Relaxed structures from a DFT study of these cases, among others:
- the reaction In(OCH3)2* + F* + CH3OH(g) → In(OCH3)3* + HF(g) at a top In atom (originally bonded to 3 O and 3 F) on fluorinated bixbyite In2O3(111), with 3.4 F per nm²
- the reaction In(OCH3)3* → In vacancy + In(OCH3)3(g) at a top In atom (originally bonded to 3 O and 3 F) on fluorinated bixbyite In2O3(111), with 3.4 F per nm²
- the reaction In* + 3 F* → In vacancy + InF3(g) at a top In atom (originally bonded to 3 O and 3 F) on fluorinated bixbyite In2O3(111), with 3.4 F per nm²
- the reaction In* + 3 F* + 3 CH3OH(g) → In vacancy + In(OCH3)3(g) + 3 HF(g) at a top In atom (originally bonded to 3 O and 3 F) on fluorinated bixbyite In2O3(111), with 3.4 F per nm²
- gaseous In(OCH3)3
- the reaction In(OCH3)2* + F* + Si(CH3)3(OCH3)(g) → In(OCH3)3* + SiF(CH3)3(g) at a top In atom (originally bonded to 3 O and 3 F) on fluorinated bixbyite In2O3(111), with 3.4 F per nm²
- the reaction In* + 3 F* + 3 Si(CH3)3(OCH3)(g) → In vacancy + In(OCH3)3(g) + 3 SiF(CH3)3(g) at a top In atom (originally bonded to 3 O and 3 F) on fluorinated bixbyite In2O3(111), with 3.4 F per nm²
- a top In atom (originally bonded to 3 O and 3 F) carrying 2 OCH3 (the surface has 2 F fewer) on fluorinated bixbyite In2O3(111), with 3.4 F per nm²

They can include metastable forms and reference structures, such as a clean host or a free molecule. Learned potentials proposed many of the starting structures, and made any amorphous part.

A slab (2 C, 10 F, 6 H, 48 In and 68 O atoms), relaxed in r2SCAN+rVV10 with the first 43 atoms held:
134
Lattice="14.3236 0 0 -7.1618 12.4046 0 0 0 27.5" pbc="T T F"
F 4.151 0.143 6.001
F 12.12 3.526 6
F 5.206 8.733 6
F -0.077 6.39 6.285
F 1.662 9.144 6.285
F -1.592 9.274 6.285
O 3.451 6.006 6.653
O -3.689 6.41 6.653
O 0.23 12.391 6.653
O 8.844 3.03 6.839
O 5.36 3.228 6.839
O 7.274 6.145 6.839
O 10.521 0.148 6.889
O 2.026 3.216 6.889
O 8.93 9.039 6.889
In -1.907 5.341 7.19
In 3.485 8.084 7.189
In -1.586 11.382 7.19
In 3.672 1.929 7.34
In 7.034 1.99 7.258
In 10.812 2.217 7.339
In 9.079 5.097 7.258
In 5.366 5.315 7.258
In 6.993 8.256 7.339
In -0.003 8.269 7.433
In 1.715 5.209 7.535
In -3.512 8.311 7.535
In 1.789 11.287 7.535
In 0.351 2.24 7.654
In -5.401 10.977 7.653
In 5.042 11.591 7.654
O 1.878 0.639 7.798
O 12.827 1.309 7.797
O 6.772 10.455 7.797
O -0.246 4.362 8.107
O 3.502 10.012 8.106
O -3.265 10.432 8.107
O 5.278 0.785 8.201
O 11.001 4.179 8.202
O 5.2 7.438 8.201
O -1.668 7.31 8.318
O 1.661 7.307 8.317
O -0.001 10.191 8.318
O 7.31 2.245 9.331
O 5.446 4.946 9.332
O 8.719 5.211 9.332
O 10.553 1.844 9.536
O 3.48 2.34 9.536
O 7.444 8.219 9.541
O 1.939 4.876 9.704
O -3.913 8.285 9.704
O 1.971 11.644 9.709
O 0.29 2.024 9.827
O -5.562 11.137 9.832
O 5.258 11.645 9.83
In 2.055 0.869 10.155
In 5.416 1.284 10.211
In 12.54 1.348 10.156
In 10.497 4.05 10.21
In 5.564 7.062 10.208
In 6.881 10.189 10.161
In -0.001 4.142 10.304
In -3.578 10.333 10.304
In 3.576 10.336 10.311
In 7.159 4.133 10.37
In 8.757 1.205 10.466
In 3.821 4.212 10.472
In 1.785 6.921 10.47
In 8.897 6.984 10.473
In -2.065 7.397 10.467
In 0.276 10.488 10.47
O -0.296 6.259 10.779
O 1.899 9.025 10.791
O -1.596 9.529 10.781
O -1.928 3.393 10.934
O 5.18 9.036 10.932
O -3.265 12.375 10.936
O 6.876 0.044 11.129
O 10.841 5.933 11.133
O 3.762 6.418 11.133
O 5.596 3.04 11.385
O 8.886 3.328 11.384
O 6.995 6.032 11.384
O 12.654 0.941 12.291
O 1.648 0.979 12.287
O 7.153 10.495 12.308
O 9.123 0.846 12.468
O 0.268 3.955 12.48
O 3.329 4.069 12.48
O 9.024 7.477 12.48
O -3.878 10.192 12.478
O 3.635 10.657 12.524
O 1.49 6.97 12.827
O -1.874 7.624 12.83
O 0.379 10.21 12.83
In -0.353 6.031 12.961
In 2.112 9.083 12.975
In -1.768 9.69 12.962
In -1.682 3.047 13.096
In 5.363 9.39 13.094
In -3.687 12.333 13.103
In 0.005 0.012 13.21
In 7.327 0.007 13.322
In 3.5 6.042 13.325
In 10.65 6.343 13.326
In 10.845 0.183 13.437
In 1.88 2.92 13.447
In 8.741 9.309 13.44
In 8.965 2.952 13.463
In 5.23 3.152 13.465
In 7.278 6.278 13.464
O -2.013 5.047 13.76
O 3.791 8.123 13.756
O -1.787 11.619 13.755
O 7.054 2.111 13.881
O 8.965 5.05 13.885
O 5.462 5.227 13.885
O 3.658 1.829 14.028
O 10.9 2.254 14.017
O 6.915 8.301 14.012
O 0.028 1.948 14.394
O -5.504 11.389 14.386
F 5.484 11.547 14.384
F 1.956 11.918 14.644
F 2.161 4.752 14.657
F -4.135 8.159 14.658
C -0.251 2.057 15.804
C -5.365 11.494 15.817
H 2.226 0.06 16.076
H 13.186 1.47 16.053
H -0.436 3.102 16.061
H -4.696 10.71 16.18
H -6.338 11.382 16.302
H 0.595 1.697 16.391

A slab (2 C, 10 F, 6 H, 48 In and 68 O atoms), relaxed in r2SCAN+rVV10 with the first 43 atoms held:
134
Lattice="14.3236 0 0 -7.1618 12.4046 0 0 0 27.5" pbc="T T F"
F 4.151 0.143 6.001
F 12.12 3.526 6
F 5.206 8.733 6
F -0.077 6.39 6.285
F 1.662 9.144 6.285
F -1.592 9.274 6.285
O 3.451 6.006 6.653
O -3.689 6.41 6.653
O 0.23 12.391 6.653
O 8.844 3.03 6.839
O 5.36 3.228 6.839
O 7.274 6.145 6.839
O 10.521 0.148 6.889
O 2.026 3.216 6.889
O 8.93 9.039 6.889
In -1.907 5.341 7.19
In 3.485 8.084 7.189
In -1.586 11.382 7.19
In 3.672 1.929 7.34
In 7.034 1.99 7.258
In 10.812 2.217 7.339
In 9.079 5.097 7.258
In 5.366 5.315 7.258
In 6.993 8.256 7.339
In -0.003 8.269 7.433
In 1.715 5.209 7.535
In -3.512 8.311 7.535
In 1.789 11.287 7.535
In 0.351 2.24 7.654
In -5.401 10.977 7.653
In 5.042 11.591 7.654
O 1.878 0.639 7.798
O 12.827 1.309 7.797
O 6.772 10.455 7.797
O -0.246 4.362 8.107
O 3.502 10.012 8.106
O -3.265 10.432 8.107
O 5.278 0.785 8.201
O 11.001 4.179 8.202
O 5.2 7.438 8.201
O -1.668 7.31 8.318
O 1.661 7.307 8.317
O -0.001 10.191 8.318
O 7.312 2.245 9.332
O 5.448 4.948 9.331
O 8.719 5.212 9.332
O 10.555 1.845 9.541
O 3.479 2.34 9.537
O 7.445 8.217 9.536
O 1.933 4.872 9.709
O -3.912 8.284 9.705
O 1.967 11.648 9.704
O 0.291 2.025 9.83
O -5.558 11.138 9.828
O 5.261 11.649 9.831
In 2.055 0.867 10.156
In 5.418 1.286 10.21
In 12.542 1.348 10.161
In 10.494 4.052 10.209
In 5.563 7.069 10.211
In 6.884 10.187 10.155
In -0.002 4.136 10.312
In -3.578 10.331 10.304
In 3.572 10.334 10.304
In 7.159 4.135 10.37
In 8.759 1.204 10.473
In 3.824 4.215 10.465
In 1.78 6.919 10.469
In 8.895 6.986 10.472
In -2.064 7.395 10.47
In 0.273 10.491 10.467
O -0.299 6.245 10.791
O 1.885 9.02 10.781
O -1.597 9.528 10.779
O -1.929 3.396 10.934
O 5.185 9.042 10.936
O -3.264 12.375 10.934
O 6.876 0.046 11.132
O 10.836 5.935 11.133
O 3.758 6.424 11.129
O 5.599 3.042 11.384
O 8.885 3.327 11.384
O 6.993 6.035 11.385
O 1.645 0.973 12.292
O 12.67 0.957 12.307
O 7.182 10.484 12.287
O 9.122 0.846 12.48
O 0.248 3.926 12.523
O 3.33 4.078 12.467
O 9.018 7.485 12.479
O -3.874 10.192 12.481
O 3.601 10.664 12.478
O 1.487 6.969 12.829
O -1.875 7.627 12.829
O 0.375 10.213 12.83
In -0.355 6.032 12.975
In 2.11 9.087 12.962
In -1.765 9.692 12.961
In -1.712 3.06 13.097
In 5.359 9.427 13.102
In -3.685 12.335 13.096
In 7.165 12.39 13.21
In 7.327 0.008 13.325
In 3.502 6.053 13.322
In 10.641 6.35 13.326
In 10.851 0.176 13.441
In 1.895 2.918 13.436
In 8.746 9.313 13.447
In 8.957 2.959 13.464
In 5.233 3.161 13.462
In 7.273 6.296 13.465
O -2.026 5.057 13.755
O 3.791 8.138 13.755
O -1.788 11.623 13.76
O 7.05 2.113 13.885
O 8.954 5.058 13.883
O 5.46 5.237 13.882
O 3.66 1.835 14.018
O 10.891 2.262 14.012
O 6.913 8.319 14.027
F 0.082 1.883 14.381
O -5.493 11.405 14.394
O 5.451 11.472 14.387
F 2.18 4.748 14.645
F -4.137 8.154 14.661
F 1.972 11.9 14.658
C 5.485 11.316 15.819
C -5.254 11.587 15.804
H 1.866 0.245 16.053
H 6.118 10.465 16.083
H -4.263 11.202 16.059
H 4.476 11.127 16.193
H 5.873 12.223 16.29
H -5.999 11.049 16.391

A slab (2 C, 10 F, 6 H, 48 In and 68 O atoms), relaxed in r2SCAN+rVV10 with the first 43 atoms held:
134
Lattice="14.3236 0 0 -7.1618 12.4046 0 0 0 27.5" pbc="T T F"
F 4.151 0.143 6.001
F 12.12 3.526 6
F 5.206 8.733 6
F -0.077 6.39 6.285
F 1.662 9.144 6.285
F -1.592 9.274 6.285
O 3.451 6.006 6.653
O -3.689 6.41 6.653
O 0.23 12.391 6.653
O 8.844 3.03 6.839
O 5.36 3.228 6.839
O 7.274 6.145 6.839
O 10.521 0.148 6.889
O 2.026 3.216 6.889
O 8.93 9.039 6.889
In -1.907 5.341 7.19
In 3.485 8.084 7.189
In -1.586 11.382 7.19
In 3.672 1.929 7.34
In 7.034 1.99 7.258
In 10.812 2.217 7.339
In 9.079 5.097 7.258
In 5.366 5.315 7.258
In 6.993 8.256 7.339
In -0.003 8.269 7.433
In 1.715 5.209 7.535
In -3.512 8.311 7.535
In 1.789 11.287 7.535
In 0.351 2.24 7.654
In -5.401 10.977 7.653
In 5.042 11.591 7.654
O 1.878 0.639 7.798
O 12.827 1.309 7.797
O 6.772 10.455 7.797
O -0.246 4.362 8.107
O 3.502 10.012 8.106
O -3.265 10.432 8.107
O 5.278 0.785 8.201
O 11.001 4.179 8.202
O 5.2 7.438 8.201
O -1.668 7.31 8.318
O 1.661 7.307 8.317
O -0.001 10.191 8.318
O 7.317 2.23 9.337
O 5.448 4.947 9.33
O 8.725 5.2 9.336
O 10.537 1.847 9.527
O 3.466 2.331 9.548
O 7.444 8.221 9.541
O 1.937 4.87 9.703
O -3.916 8.278 9.705
O 1.966 11.649 9.703
O 0.293 2.031 9.826
O -5.554 11.142 9.82
O 5.262 11.678 9.842
In 12.541 1.381 10.032
In 2.043 0.86 10.192
In 5.414 1.279 10.214
In 10.492 4.043 10.214
In 5.564 7.094 10.225
In 6.891 10.194 10.186
In -0.002 4.147 10.308
In -3.582 10.332 10.307
In 3.571 10.331 10.314
In 7.154 4.125 10.364
In 8.76 1.187 10.506
In 3.826 4.212 10.47
In 1.787 6.914 10.461
In 8.892 6.978 10.468
In -2.066 7.4 10.467
In 0.276 10.485 10.471
O -0.299 6.252 10.78
O 1.873 9.007 10.762
O -1.601 9.534 10.77
O -1.932 3.344 10.963
O 5.194 9.073 10.969
O -3.273 12.379 10.959
O 6.882 0.047 11.145
O 10.859 5.913 11.135
O 3.765 6.42 11.124
O 5.594 3.037 11.383
O 8.886 3.298 11.379
O 6.995 6.026 11.378
F 12.797 0.951 12.158
O 1.591 0.936 12.341
O 7.261 10.481 12.287
O 9.148 0.817 12.53
O 0.263 3.969 12.481
O 3.324 4.076 12.476
O 9.035 7.451 12.476
O -3.866 10.175 12.477
O 3.502 10.652 12.461
O 1.504 6.961 12.821
O -1.871 7.626 12.812
O 0.364 10.2 12.827
In 2.106 9.064 12.95
In -0.344 6.062 12.966
In -1.766 9.692 12.957
In -1.661 3.124 13.132
In -3.697 12.318 13.123
In 5.36 9.525 13.194
In 7.309 0.001 13.339
In 3.523 6.058 13.321
In 10.652 6.34 13.328
In 1.877 2.913 13.435
In 8.752 9.283 13.432
In 7.184 12.31 13.382
In 8.988 2.922 13.451
In 5.231 3.15 13.463
In 7.279 6.281 13.46
In 10.795 0.052 13.613
O 3.803 8.14 13.747
O -1.994 5.09 13.807
O -1.796 11.615 13.774
O 7.058 2.111 13.878
O 10.975 2.199 13.928
O 8.976 5.022 13.868
O 5.467 5.221 13.882
O 3.652 1.829 14.018
O 6.922 8.299 14.003
O 5.432 11.51 14.219
O -0.051 1.961 14.363
O -5.419 11.346 14.456
F 2.14 4.729 14.65
F -4.115 8.127 14.655
F 1.863 11.911 14.744
C -0.323 2.04 15.779
C -5.247 11.403 15.886
H 13.1 1.47 16.014
H -0.471 3.084 16.069
H -4.544 10.63 16.202
H -4.846 12.379 16.172
H 0.519 1.636 16.346
H -6.204 11.24 16.388

A slab (2 C, 10 F, 6 H, 48 In and 68 O atoms), relaxed in r2SCAN+rVV10 with the first 43 atoms held:
134
Lattice="14.3236 0 0 -7.1618 12.4046 0 0 0 27.5" pbc="T T F"
F 4.151 0.143 6.001
F 12.12 3.526 6
F 5.206 8.733 6
F -0.077 6.39 6.285
F 1.662 9.144 6.285
F -1.592 9.274 6.285
O 3.451 6.006 6.653
O -3.689 6.41 6.653
O 0.23 12.391 6.653
O 8.844 3.03 6.839
O 5.36 3.228 6.839
O 7.274 6.145 6.839
O 10.521 0.148 6.889
O 2.026 3.216 6.889
O 8.93 9.039 6.889
In -1.907 5.341 7.19
In 3.485 8.084 7.189
In -1.586 11.382 7.19
In 3.672 1.929 7.34
In 7.034 1.99 7.258
In 10.812 2.217 7.339
In 9.079 5.097 7.258
In 5.366 5.315 7.258
In 6.993 8.256 7.339
In -0.003 8.269 7.433
In 1.715 5.209 7.535
In -3.512 8.311 7.535
In 1.789 11.287 7.535
In 0.351 2.24 7.654
In -5.401 10.977 7.653
In 5.042 11.591 7.654
O 1.878 0.639 7.798
O 12.827 1.309 7.797
O 6.772 10.455 7.797
O -0.246 4.362 8.107
O 3.502 10.012 8.106
O -3.265 10.432 8.107
O 5.278 0.785 8.201
O 11.001 4.179 8.202
O 5.2 7.438 8.201
O -1.668 7.31 8.318
O 1.661 7.307 8.317
O -0.001 10.191 8.318
O 7.318 2.229 9.337
O 5.447 4.947 9.33
O 8.725 5.2 9.336
O 10.537 1.847 9.527
O 3.467 2.331 9.547
O 7.444 8.221 9.54
O 1.937 4.87 9.703
O -3.916 8.277 9.705
O 1.966 11.649 9.703
O 0.292 2.032 9.825
O -5.554 11.142 9.82
O 5.262 11.678 9.842
In 12.54 1.381 10.031
In 2.044 0.86 10.19
In 5.414 1.279 10.214
In 10.492 4.043 10.214
In 5.563 7.094 10.225
In 6.891 10.193 10.185
In -0.003 4.147 10.309
In -3.582 10.332 10.307
In 3.571 10.332 10.315
In 7.155 4.125 10.364
In 8.76 1.187 10.506
In 3.826 4.212 10.469
In 1.787 6.914 10.462
In 8.892 6.978 10.469
In -2.066 7.4 10.467
In 0.276 10.485 10.471
O -0.3 6.251 10.78
O 1.872 9.007 10.761
O -1.601 9.534 10.771
O -1.931 3.344 10.963
O 5.193 9.073 10.969
O -3.272 12.379 10.958
O 6.882 0.047 11.145
O 10.858 5.913 11.136
O 3.765 6.42 11.125
O 5.594 3.036 11.383
O 8.886 3.298 11.379
O 6.995 6.026 11.378
F 12.793 0.95 12.156
O 1.593 0.937 12.337
O 7.262 10.479 12.285
O 9.148 0.817 12.53
O 0.263 3.968 12.482
O 3.324 4.075 12.476
O 9.035 7.452 12.476
O -3.867 10.176 12.478
O 3.503 10.652 12.461
O 1.503 6.961 12.821
O -1.871 7.626 12.812
O 0.364 10.2 12.827
In 2.106 9.064 12.95
In -0.345 6.062 12.967
In -1.766 9.692 12.958
In -1.662 3.123 13.134
In -3.697 12.319 13.123
In 5.36 9.525 13.194
In 7.309 0.001 13.339
In 3.522 6.058 13.322
In 10.652 6.34 13.329
In 1.877 2.913 13.436
In 8.752 9.283 13.435
In 7.184 12.31 13.374
In 8.988 2.922 13.451
In 5.231 3.15 13.463
In 7.279 6.282 13.46
In 10.796 0.052 13.613
O 3.803 8.14 13.746
O -1.995 5.089 13.809
O -1.796 11.616 13.774
O 7.058 2.111 13.878
O 10.975 2.2 13.928
O 8.975 5.022 13.868
O 5.467 5.221 13.881
O 3.65 1.83 14.02
O 6.922 8.3 14.004
O 5.435 11.511 14.219
O -0.052 1.956 14.36
O -5.423 11.351 14.455
F 2.147 4.731 14.651
F -4.114 8.126 14.656
F 1.864 11.912 14.745
C -0.323 2.001 15.779
C -5.263 11.427 15.886
H 13.262 1.238 16.036
H -0.713 2.985 16.052
H 2.253 0.018 16.166
H -4.527 10.689 16.212
H 0.595 1.823 16.341
H -6.215 11.224 16.382

A slab (3 C, 9 F, 9 H, 48 In and 69 O atoms), relaxed in r2SCAN+rVV10 with the first 43 atoms held:
138
Lattice="14.3236 0 0 -7.1618 12.4046 0 0 0 27.5" pbc="T T F"
F 4.151 0.143 6.001
F 12.12 3.526 6
F 5.206 8.733 6
F -0.077 6.39 6.285
F 1.662 9.144 6.285
F -1.592 9.274 6.285
O 3.451 6.006 6.653
O -3.689 6.41 6.653
O 0.23 12.391 6.653
O 8.844 3.03 6.839
O 5.36 3.228 6.839
O 7.274 6.145 6.839
O 10.521 0.148 6.889
O 2.026 3.216 6.889
O 8.93 9.039 6.889
In -1.907 5.341 7.19
In 3.485 8.084 7.189
In -1.586 11.382 7.19
In 3.672 1.929 7.34
In 7.034 1.99 7.258
In 10.812 2.217 7.339
In 9.079 5.097 7.258
In 5.366 5.315 7.258
In 6.993 8.256 7.339
In -0.003 8.269 7.433
In 1.715 5.209 7.535
In -3.512 8.311 7.535
In 1.789 11.287 7.535
In 0.351 2.24 7.654
In -5.401 10.977 7.653
In 5.042 11.591 7.654
O 1.878 0.639 7.798
O 12.827 1.309 7.797
O 6.772 10.455 7.797
O -0.246 4.362 8.107
O 3.502 10.012 8.106
O -3.265 10.432 8.107
O 5.278 0.785 8.201
O 11.001 4.179 8.202
O 5.2 7.438 8.201
O -1.668 7.31 8.318
O 1.661 7.307 8.317
O -0.001 10.191 8.318
O 7.311 2.245 9.333
O 5.447 4.947 9.333
O 8.72 5.211 9.333
O 10.554 1.843 9.541
O 3.478 2.34 9.541
O 7.446 8.22 9.54
O 1.939 4.875 9.704
O -3.913 8.284 9.705
O 1.966 11.648 9.704
O 0.29 2.023 9.829
O -5.558 11.138 9.829
O 5.26 11.645 9.829
In 2.05 0.868 10.163
In 5.415 1.287 10.211
In 12.542 1.342 10.163
In 10.497 4.048 10.211
In 5.565 7.067 10.21
In 6.886 10.192 10.163
In -0.002 4.141 10.303
In -3.578 10.332 10.303
In 3.572 10.333 10.302
In 7.159 4.134 10.37
In 8.758 1.204 10.473
In 3.822 4.215 10.473
In 1.783 6.919 10.467
In 8.897 6.984 10.473
In -2.065 7.397 10.467
In 0.274 10.491 10.467
O -0.296 6.258 10.78
O 1.886 9.02 10.779
O -1.597 9.53 10.779
O -1.928 3.388 10.936
O 5.187 9.042 10.936
O -3.267 12.377 10.936
O 6.876 0.048 11.133
O 10.841 5.932 11.134
O 3.761 6.423 11.134
O 5.597 3.042 11.387
O 8.886 3.327 11.386
O 6.994 6.033 11.386
O 12.662 0.933 12.303
O 1.635 0.969 12.302
O 7.18 10.5 12.302
O 9.123 0.848 12.482
O 0.269 3.956 12.477
O 3.331 4.077 12.482
O 9.023 7.477 12.482
O -3.874 10.191 12.478
O 3.597 10.661 12.476
O 1.492 6.972 12.83
O -1.873 7.624 12.829
O 0.374 10.212 12.829
In -0.351 6.031 12.961
In 2.11 9.086 12.961
In -1.766 9.691 12.96
In -1.682 3.046 13.095
In 5.36 9.426 13.094
In -3.685 12.335 13.095
In 7.325 0.008 13.325
In 14.321 -0.001 13.255
In 3.501 6.054 13.325
In 10.65 6.342 13.325
In 10.85 0.173 13.438
In 1.883 2.918 13.438
In 8.744 9.311 13.438
In 8.967 2.954 13.466
In 5.233 3.158 13.466
In 7.277 6.29 13.466
O -2.011 5.047 13.762
O 3.792 8.141 13.761
O -1.788 11.62 13.761
O 7.054 2.113 13.888
O 8.962 5.054 13.887
O 5.461 5.236 13.887
O 3.662 1.83 14.022
O 10.903 2.257 14.022
O 6.913 8.315 14.022
O 0.037 1.967 14.411
O -5.48 11.387 14.411
O 5.436 11.452 14.411
F 2.154 4.748 14.66
F -4.133 8.16 14.661
F 1.969 11.897 14.66
C -0.223 2.157 15.814
C 5.404 11.131 15.813
C -5.186 11.518 15.814
H 2.33 0.126 16.026
H 13.046 1.961 16.026
H 6.099 10.313 16.022
H 0.002 3.19 16.093
H -4.402 10.81 16.093
H 4.397 10.813 16.095
H 0.398 1.49 16.416
H -6.074 11.311 16.417
H 5.677 12.001 16.415

A slab (3 C, 9 F, 9 H, 48 In and 69 O atoms), relaxed in r2SCAN+rVV10 with the first 43 atoms held:
138
Lattice="14.3236 0 0 -7.1618 12.4046 0 0 0 27.5" pbc="T T F"
F 4.151 0.143 6.001
F 12.12 3.526 6
F 5.206 8.733 6
F -0.077 6.39 6.285
F 1.662 9.144 6.285
F -1.592 9.274 6.285
O 3.451 6.006 6.653
O -3.689 6.41 6.653
O 0.23 12.391 6.653
O 8.844 3.03 6.839
O 5.36 3.228 6.839
O 7.274 6.145 6.839
O 10.521 0.148 6.889
O 2.026 3.216 6.889
O 8.93 9.039 6.889
In -1.907 5.341 7.19
In 3.485 8.084 7.189
In -1.586 11.382 7.19
In 3.672 1.929 7.34
In 7.034 1.99 7.258
In 10.812 2.217 7.339
In 9.079 5.097 7.258
In 5.366 5.315 7.258
In 6.993 8.256 7.339
In -0.003 8.269 7.433
In 1.715 5.209 7.535
In -3.512 8.311 7.535
In 1.789 11.287 7.535
In 0.351 2.24 7.654
In -5.401 10.977 7.653
In 5.042 11.591 7.654
O 1.878 0.639 7.798
O 12.827 1.309 7.797
O 6.772 10.455 7.797
O -0.246 4.362 8.107
O 3.502 10.012 8.106
O -3.265 10.432 8.107
O 5.278 0.785 8.201
O 11.001 4.179 8.202
O 5.2 7.438 8.201
O -1.668 7.31 8.318
O 1.661 7.307 8.317
O -0.001 10.191 8.318
O 7.311 2.244 9.333
O 5.447 4.947 9.333
O 8.72 5.21 9.333
O 10.554 1.843 9.541
O 3.478 2.34 9.541
O 7.446 8.22 9.541
O 1.939 4.875 9.705
O -3.913 8.284 9.705
O 1.966 11.648 9.705
O 0.29 2.023 9.829
O -5.558 11.138 9.829
O 5.26 11.645 9.829
In 2.05 0.868 10.163
In 5.416 1.287 10.211
In 12.542 1.342 10.164
In 10.496 4.048 10.211
In 5.565 7.068 10.21
In 6.886 10.192 10.163
In -0.002 4.141 10.303
In -3.578 10.333 10.302
In 3.572 10.333 10.303
In 7.159 4.134 10.371
In 8.759 1.204 10.473
In 3.822 4.214 10.473
In 1.784 6.919 10.466
In 8.897 6.984 10.472
In -2.065 7.397 10.467
In 0.274 10.491 10.467
O -0.297 6.258 10.779
O 1.886 9.02 10.779
O -1.597 9.529 10.779
O -1.929 3.388 10.936
O 5.187 9.042 10.936
O -3.267 12.377 10.936
O 6.875 0.047 11.134
O 10.841 5.932 11.133
O 3.761 6.424 11.133
O 5.597 3.042 11.386
O 8.886 3.327 11.387
O 6.995 6.033 11.386
O 12.663 0.933 12.304
O 1.636 0.968 12.303
O 7.18 10.502 12.303
O 9.123 0.848 12.482
O 0.269 3.956 12.477
O 3.331 4.077 12.482
O 9.023 7.478 12.481
O -3.873 10.19 12.476
O 3.596 10.661 12.477
O 1.492 6.971 12.83
O -1.873 7.624 12.829
O 0.374 10.212 12.83
In -0.352 6.031 12.96
In 2.11 9.085 12.96
In -1.766 9.691 12.959
In -1.683 3.047 13.094
In 5.36 9.426 13.095
In -3.685 12.335 13.095
In 7.326 0.008 13.325
In 14.321 0 13.258
In 3.502 6.054 13.325
In 10.65 6.342 13.325
In 10.85 0.173 13.438
In 1.883 2.919 13.438
In 8.744 9.311 13.436
In 8.968 2.954 13.466
In 5.233 3.158 13.466
In 7.276 6.29 13.465
O -2.012 5.048 13.76
O 3.792 8.14 13.761
O -1.788 11.62 13.761
O 7.054 2.113 13.888
O 8.961 5.054 13.888
O 5.461 5.235 13.888
O 3.662 1.83 14.023
O 10.903 2.258 14.024
O 6.912 8.315 14.022
O 0.037 1.968 14.411
O -5.476 11.381 14.412
O 5.434 11.454 14.411
F 2.155 4.746 14.661
F -4.132 8.16 14.66
F 1.968 11.899 14.661
C -0.217 2.145 15.816
C 5.389 11.127 15.812
C -5.175 11.494 15.813
H 2.32 0.106 16.04
H 13.043 1.997 16.023
H 6.089 10.315 16.027
H 0.059 3.159 16.116
H -4.372 10.798 16.074
H 4.382 10.797 16.081
H 0.366 1.434 16.407
H -6.052 11.257 16.42
H 5.645 11.996 16.422

A molecule (3 C, 9 H, 1 In and 3 O atoms), relaxed in r2SCAN+rVV10:
16
pbc="F F F"
In -0.01 0.005 0.005
O -1.949 0.214 0.36
C -2.406 0.449 1.683
H -3.491 0.571 1.641
H -2.184 -0.386 2.357
H -1.979 1.36 2.12
O 0.644 -0.319 -1.838
C -0.274 -0.428 -2.914
H 0.306 -0.541 -3.834
H -0.929 -1.301 -2.817
H -0.907 0.46 -3.02
O 1.3 0.181 1.481
C 2.682 -0.027 1.231
H 3.241 0.404 2.066
H 2.927 -1.093 1.173
H 3.029 0.451 0.309

A molecule (6 C, 18 H, 2 In and 6 O atoms), relaxed in r2SCAN+rVV10:
32
pbc="F F F"
In -0.827 0.311 -1.391
O -2.428 -0.832 -1.65
C -3.41 -0.523 -2.621
H -4.101 -1.369 -2.683
H -3.995 0.366 -2.355
H -2.988 -0.363 -3.621
O -0.103 1.754 -2.556
C 1.244 2.139 -2.34
H 1.488 2.289 -1.279
H 1.952 1.404 -2.743
H 1.413 3.088 -2.857
O -0.551 1.078 0.583
C -0.493 2.48 0.868
H 0.477 2.74 1.298
H -0.63 3.055 -0.051
H -1.284 2.743 1.573
In 0.836 -0.314 1.387
O 0.099 -1.755 2.546
C -1.248 -2.135 2.319
H -1.421 -3.09 2.823
H -1.488 -2.271 1.256
H -1.955 -1.403 2.729
O 2.446 0.816 1.648
C 3.402 0.521 2.649
H 4.114 1.351 2.689
H 3.967 -0.393 2.429
H 2.958 0.413 3.646
O 0.564 -1.078 -0.589
C 0.502 -2.48 -0.873
H 1.296 -2.747 -1.574
H 0.633 -3.055 0.048
H -0.467 -2.737 -1.307

A molecule (6 C, 18 H, 2 In and 6 O atoms), relaxed in r2SCAN+rVV10:
32
pbc="F F F"
In -0.81 1.402 -0.275
O 0.043 2.704 -1.521
C -0.695 3.782 -2.062
H -1.558 3.452 -2.655
H -1.06 4.474 -1.292
H -0.034 4.345 -2.728
O 0.889 0.663 0.756
C 2.128 1.39 0.802
H 2.323 1.704 1.83
H 2.944 0.755 0.453
H 2.068 2.268 0.157
O -2.55 1.632 0.672
C -3.172 2.898 0.753
H -2.545 3.65 1.251
H -3.455 3.294 -0.231
H -4.086 2.79 1.343
In 0.813 -1.401 0.278
O -0.042 -2.702 1.524
C 0.694 -3.777 2.072
H 0.031 -4.339 2.736
H 1.064 -4.471 1.306
H 1.554 -3.445 2.668
O 2.554 -1.632 -0.666
C 3.166 -2.903 -0.762
H 4.091 -2.791 -1.336
H 3.43 -3.321 0.217
H 2.54 -3.638 -1.285
O -0.885 -0.662 -0.754
C -2.122 -1.391 -0.804
H -2.311 -1.709 -1.831
H -2.065 -2.266 -0.155
H -2.941 -0.756 -0.462
